Relaxed surfaces of ZrSi (I41/amd)

Miller indices refer to the conventional cell with roughly a = 3.8 Å, c = 19.9 Å. A slab's termination, or an adsorbate's site, needn't be the most stable one. Unless it was free, the lattice is the bulk crystal's, which may come from another functional.

A (112) slab with H added as an adsorbate (HSi32Zr32), relaxed in r2SCAN with the first 32 atoms held:
65
Lattice="-10.64 0 0 -5.32 -10.3133 0 0 0 23.596" pbc="T T F"
Si -11.349 -8.637 6.18
Si -6.029 -8.637 6.18
Si -7.271 -3.48 6.18
Si -1.951 -3.48 6.18
Zr -13.96 -8.075 6.547
Zr -8.64 -8.075 6.547
Zr -9.98 -2.918 6.547
Zr -4.66 -2.918 6.547
Si -8.646 -5.361 6.871
Si -3.326 -5.361 6.871
Si -9.974 -0.204 6.871
Si -4.654 -0.204 6.871
Zr -11.316 -5.989 7.016
Zr -5.996 -5.989 7.016
Zr -7.304 -0.832 7.016
Zr -1.984 -0.832 7.016
Si -13.989 -9.42 8.843
Si -8.669 -9.42 8.843
Si -9.951 -4.264 8.843
Si -4.631 -4.264 8.843
Zr -11.315 -8.751 8.982
Zr -5.995 -8.751 8.982
Zr -7.305 -3.594 8.982
Zr -1.985 -3.594 8.982
Zr -13.961 -6.722 9.507
Zr -8.641 -6.722 9.507
Zr -9.979 -1.565 9.507
Zr -4.659 -1.565 9.507
Si -11.308 -6.093 9.708
Si -5.988 -6.093 9.708
Si -7.312 -0.936 9.708
Si -1.992 -0.936 9.708
Si -11.31 -10.061 11.385
Si -5.987 -10.067 11.404
Si -12.631 -4.908 11.384
Si -7.312 -4.911 11.392
Zr -13.964 -9.431 11.591
Zr -8.637 -9.446 11.596
Zr -9.976 -4.286 11.596
Zr -4.658 -4.282 11.581
Zr -11.312 -7.409 12.115
Zr -5.994 -7.404 12.122
Zr -1.986 -2.256 12.115
Zr -7.314 -2.246 12.113
Si -13.986 -6.738 12.246
Si -9.957 -1.594 12.245
Si -4.642 -1.597 12.233
Si -8.663 -6.745 12.267
Zr -11.33 -10.171 14.074
Zr -6.031 -10.144 14.128
Zr -12.614 -5.012 14.073
Zr -7.304 -5.014 14.09
Si -3.385 -0.557 14.128
Si -9.967 -5.634 14.236
Si -4.633 -5.615 14.183
Si -8.667 -0.482 14.205
Zr -13.964 -8.074 14.542
Zr -9.996 -2.917 14.547
Zr -4.677 -2.93 14.544
Zr -8.605 -8.112 14.567
Si -11.336 -7.512 14.916
Si -5.982 -7.433 14.932
Si -7.286 -2.364 14.914
Si -1.98 -2.375 14.934
H -7.414 -9.469 15.395

A (112) slab with H added as an adsorbate (HSi32Zr32), relaxed in r2SCAN with the first 32 atoms held:
65
Lattice="-10.64 0 0 -5.32 -10.3133 0 0 0 23.596" pbc="T T F"
Si -11.349 -8.637 6.18
Si -6.029 -8.637 6.18
Si -7.271 -3.48 6.18
Si -1.951 -3.48 6.18
Zr -13.96 -8.075 6.547
Zr -8.64 -8.075 6.547
Zr -9.98 -2.918 6.547
Zr -4.66 -2.918 6.547
Si -8.646 -5.361 6.871
Si -3.326 -5.361 6.871
Si -9.974 -0.204 6.871
Si -4.654 -0.204 6.871
Zr -11.316 -5.989 7.016
Zr -5.996 -5.989 7.016
Zr -7.304 -0.832 7.016
Zr -1.984 -0.832 7.016
Si -13.989 -9.42 8.843
Si -8.669 -9.42 8.843
Si -9.951 -4.264 8.843
Si -4.631 -4.264 8.843
Zr -11.315 -8.751 8.982
Zr -5.995 -8.751 8.982
Zr -7.305 -3.594 8.982
Zr -1.985 -3.594 8.982
Zr -13.961 -6.722 9.507
Zr -8.641 -6.722 9.507
Zr -9.979 -1.565 9.507
Zr -4.659 -1.565 9.507
Si -11.308 -6.093 9.708
Si -5.988 -6.093 9.708
Si -7.312 -0.936 9.708
Si -1.992 -0.936 9.708
Si -11.303 -10.064 11.387
Si -5.986 -10.064 11.394
Si -12.634 -4.909 11.39
Si -7.315 -4.905 11.389
Zr -13.961 -9.436 11.588
Zr -8.636 -9.44 11.594
Zr -9.979 -4.282 11.592
Zr -4.663 -4.283 11.589
Zr -11.314 -7.407 12.114
Zr -5.993 -7.397 12.111
Zr -7.306 -2.249 12.112
Zr -1.984 -2.248 12.118
Si -13.989 -6.743 12.246
Si -8.669 -6.739 12.249
Si -9.951 -1.587 12.246
Si -4.63 -1.585 12.254
Zr -11.311 -10.171 14.079
Zr -5.98 -10.175 14.096
Zr -12.619 -5.034 14.085
Zr -7.302 -5.019 14.085
Si -9.965 -5.645 14.224
Si -4.65 -5.642 14.22
Si -8.626 -0.476 14.202
Si -3.331 -0.479 14.232
Zr -13.954 -8.085 14.541
Zr -8.631 -8.083 14.541
Zr -10.01 -2.904 14.542
Zr -4.697 -2.927 14.549
Si -11.335 -7.524 14.926
Si -6.018 -7.533 14.913
Si -2.045 -2.466 14.874
Si -7.295 -2.373 14.913
H -11.317 -1.524 15.41

A (112) slab with N added as an adsorbate (NSi32Zr32), relaxed in r2SCAN with the first 32 atoms held:
65
Lattice="-10.64 0 0 -5.32 -10.3133 0 0 0 23.596" pbc="T T F"
Si -11.349 -8.637 6.18
Si -6.029 -8.637 6.18
Si -7.271 -3.48 6.18
Si -1.951 -3.48 6.18
Zr -13.96 -8.075 6.547
Zr -8.64 -8.075 6.547
Zr -9.98 -2.918 6.547
Zr -4.66 -2.918 6.547
Si -8.646 -5.361 6.871
Si -3.326 -5.361 6.871
Si -9.974 -0.204 6.871
Si -4.654 -0.204 6.871
Zr -11.316 -5.989 7.016
Zr -5.996 -5.989 7.016
Zr -7.304 -0.832 7.016
Zr -1.984 -0.832 7.016
Si -13.989 -9.42 8.843
Si -8.669 -9.42 8.843
Si -9.951 -4.264 8.843
Si -4.631 -4.264 8.843
Zr -11.315 -8.751 8.982
Zr -5.995 -8.751 8.982
Zr -7.305 -3.594 8.982
Zr -1.985 -3.594 8.982
Zr -13.961 -6.722 9.507
Zr -8.641 -6.722 9.507
Zr -9.979 -1.565 9.507
Zr -4.659 -1.565 9.507
Si -11.308 -6.093 9.708
Si -5.988 -6.093 9.708
Si -7.312 -0.936 9.708
Si -1.992 -0.936 9.708
Si -11.306 -10.07 11.379
Si -5.988 -10.06 11.39
Si -12.63 -4.926 11.42
Si -7.314 -4.903 11.377
Zr -13.959 -9.444 11.58
Zr -8.64 -9.443 11.594
Zr -9.985 -4.281 11.586
Zr -4.655 -4.272 11.572
Zr -11.308 -7.419 12.107
Zr -6 -7.405 12.109
Zr -7.312 -2.244 12.11
Zr -1.984 -2.247 12.115
Si -8.673 -6.737 12.25
Si -4.631 -1.588 12.245
Si -13.981 -6.751 12.283
Si -9.954 -1.584 12.252
Zr -11.306 -10.205 14.054
Zr -6.01 -10.163 14.084
Si -9.917 -5.638 14.149
Si -4.718 -5.618 14.104
Zr -7.302 -4.998 14.064
Zr -12.636 -5.093 14.235
Si -8.656 -0.496 14.211
Si -3.331 -0.49 14.224
Zr -9.992 -2.933 14.531
Zr -4.666 -2.929 14.548
Zr -8.622 -8.085 14.563
Zr -13.925 -8.017 14.664
Si -6.036 -7.51 14.915
Si -7.277 -2.36 14.927
Si -1.958 -2.372 14.929
Si -11.211 -7.569 14.993
N -12.632 -6.731 15.59

A (110) slab with H added as an adsorbate (HSi32Zr32), relaxed in r2SCAN with the first 32 atoms held:
65
Lattice="2.66 9.9644 0 -10.64 0 0 0 0 24.31" pbc="T T F"
Si -4.6 5.787 6.179
Si 0.72 5.787 6.179
Si -7.37 9.159 6.179
Si -2.05 9.159 6.179
Zr -7.327 6.454 6.381
Zr -2.007 6.454 6.381
Zr -4.643 8.492 6.381
Zr 0.677 8.492 6.381
Si -8.627 0.819 7.339
Si -3.307 0.819 7.339
Si -6.003 4.163 7.339
Si -0.683 4.163 7.339
Zr -5.967 1.386 7.616
Zr -0.647 1.386 7.616
Zr -8.663 3.597 7.616
Zr -3.343 3.597 7.616
Si -7.296 5.742 8.945
Si -1.976 5.742 8.945
Zr -4.648 6.429 8.923
Zr 0.672 6.429 8.923
Zr -7.322 8.517 8.923
Zr -2.002 8.517 8.923
Si -4.674 9.205 8.945
Si 0.646 9.205 8.945
Si -5.985 0.788 10.24
Si -0.665 0.788 10.24
Zr -8.649 1.439 10.195
Zr -3.329 1.439 10.195
Zr -5.981 3.543 10.195
Zr -0.661 3.543 10.195
Si -8.645 4.195 10.24
Si -3.325 4.195 10.24
Si -4.651 5.775 11.571
Si 0.667 5.765 11.574
Zr -7.315 6.422 11.602
Zr -1.993 6.412 11.622
Zr -4.657 8.534 11.622
Zr 0.665 8.525 11.603
Si -7.318 9.181 11.573
Si -2 9.171 11.571
Si -8.631 0.768 12.891
Si -3.309 0.759 12.857
Zr -0.66 1.44 12.892
Zr -5.983 1.451 12.889
Zr -8.652 3.543 12.893
Zr -3.329 3.531 12.889
Si -6.002 4.223 12.857
Si -0.68 4.214 12.89
Zr -4.622 6.36 14.198
Zr 0.691 6.357 14.199
Zr -7.341 8.588 14.197
Zr -2.029 8.585 14.198
Si -7.271 5.823 14.424
Si 0.621 9.123 14.427
Si -1.963 5.804 14.486
Si -4.688 9.139 14.486
Zr -3.351 1.458 15.424
Zr -5.965 3.524 15.425
Zr -8.705 1.505 15.472
Zr -0.608 3.475 15.471
Si -0.673 0.706 15.618
Si -5.953 0.803 15.629
Si -3.361 4.177 15.629
Si -8.639 4.275 15.619
H -9.963 2.509 16.621

A (110) slab with H added as an adsorbate (HSi32Zr32), relaxed in r2SCAN with the first 32 atoms held:
65
Lattice="2.66 9.9644 0 -10.64 0 0 0 0 24.31" pbc="T T F"
Si -4.6 5.787 6.179
Si 0.72 5.787 6.179
Si -7.37 9.159 6.179
Si -2.05 9.159 6.179
Zr -7.327 6.454 6.381
Zr -2.007 6.454 6.381
Zr -4.643 8.492 6.381
Zr 0.677 8.492 6.381
Si -8.627 0.819 7.339
Si -3.307 0.819 7.339
Si -6.003 4.163 7.339
Si -0.683 4.163 7.339
Zr -5.967 1.386 7.616
Zr -0.647 1.386 7.616
Zr -8.663 3.597 7.616
Zr -3.343 3.597 7.616
Si -7.296 5.742 8.945
Si -1.976 5.742 8.945
Zr -4.648 6.429 8.923
Zr 0.672 6.429 8.923
Zr -7.322 8.517 8.923
Zr -2.002 8.517 8.923
Si -4.674 9.205 8.945
Si 0.646 9.205 8.945
Si -5.985 0.788 10.24
Si -0.665 0.788 10.24
Zr -8.649 1.439 10.195
Zr -3.329 1.439 10.195
Zr -5.981 3.543 10.195
Zr -0.661 3.543 10.195
Si -8.645 4.195 10.24
Si -3.325 4.195 10.24
Si -4.651 5.77 11.571
Si 0.669 5.775 11.569
Zr -7.314 6.419 11.613
Zr -1.994 6.42 11.613
Zr -4.653 8.529 11.617
Zr 0.67 8.526 11.604
Si -7.314 9.176 11.569
Si -1.997 9.176 11.567
Si -8.629 0.757 12.877
Si -3.303 0.769 12.858
Zr -5.984 1.45 12.889
Zr -0.662 1.443 12.907
Zr -8.65 3.537 12.892
Zr -3.329 3.534 12.885
Si -5.999 4.22 12.87
Si -0.681 4.226 12.865
Zr -4.629 6.377 14.189
Zr 0.69 6.363 14.195
Zr -7.32 8.576 14.191
Zr -2.005 8.592 14.19
Si 0.657 9.133 14.396
Si -7.287 5.802 14.469
Si -1.971 5.822 14.469
Si -4.663 9.159 14.472
Zr -8.634 1.483 15.442
Zr -3.295 1.467 15.43
Zr -5.96 3.518 15.443
Zr -0.622 3.549 15.425
Si -5.896 0.82 15.634
Si -8.675 4.193 15.634
Si -3.354 4.191 15.615
Si -0.553 0.764 15.658
H -1.738 0.875 16.729

A (110) slab with N added as an adsorbate (NSi32Zr32), relaxed in r2SCAN with the first 32 atoms held:
65
Lattice="2.66 9.9644 0 -10.64 0 0 0 0 24.31" pbc="T T F"
Si -4.6 5.787 6.179
Si 0.72 5.787 6.179
Si -7.37 9.159 6.179
Si -2.05 9.159 6.179
Zr -7.327 6.454 6.381
Zr -2.007 6.454 6.381
Zr -4.643 8.492 6.381
Zr 0.677 8.492 6.381
Si -8.627 0.819 7.339
Si -3.307 0.819 7.339
Si -6.003 4.163 7.339
Si -0.683 4.163 7.339
Zr -5.967 1.386 7.616
Zr -0.647 1.386 7.616
Zr -8.663 3.597 7.616
Zr -3.343 3.597 7.616
Si -7.296 5.742 8.945
Si -1.976 5.742 8.945
Zr -4.648 6.429 8.923
Zr 0.672 6.429 8.923
Zr -7.322 8.517 8.923
Zr -2.002 8.517 8.923
Si -4.674 9.205 8.945
Si 0.646 9.205 8.945
Si -5.985 0.788 10.24
Si -0.665 0.788 10.24
Zr -8.649 1.439 10.195
Zr -3.329 1.439 10.195
Zr -5.981 3.543 10.195
Zr -0.661 3.543 10.195
Si -8.645 4.195 10.24
Si -3.325 4.195 10.24
Si -4.651 5.775 11.567
Si 0.667 5.772 11.572
Zr -7.316 6.421 11.609
Zr -1.997 6.419 11.61
Zr -4.644 8.528 11.612
Zr 0.663 8.521 11.593
Si -7.313 9.174 11.562
Si -1.998 9.187 11.606
Si -8.624 0.765 12.861
Si -3.308 0.765 12.896
Zr -0.65 1.449 12.883
Zr -5.986 1.461 12.885
Zr -8.652 3.545 12.893
Zr -3.329 3.548 12.88
Si -6.003 4.233 12.863
Si -0.683 4.224 12.869
Zr -4.638 6.375 14.186
Zr 0.675 6.369 14.191
Zr -7.33 8.573 14.184
Si 0.718 9.161 14.345
Zr -1.993 8.618 14.365
Si -4.725 9.173 14.4
Si -7.304 5.809 14.464
Si -1.978 5.805 14.478
Zr -8.677 1.472 15.44
Zr -0.641 3.497 15.433
Zr -5.97 3.556 15.428
Zr -3.367 1.385 15.514
Si -0.604 0.792 15.634
Si -8.697 4.198 15.636
Si -3.367 4.192 15.631
Si -6.074 0.85 15.712
N -1.991 9.848 16.071
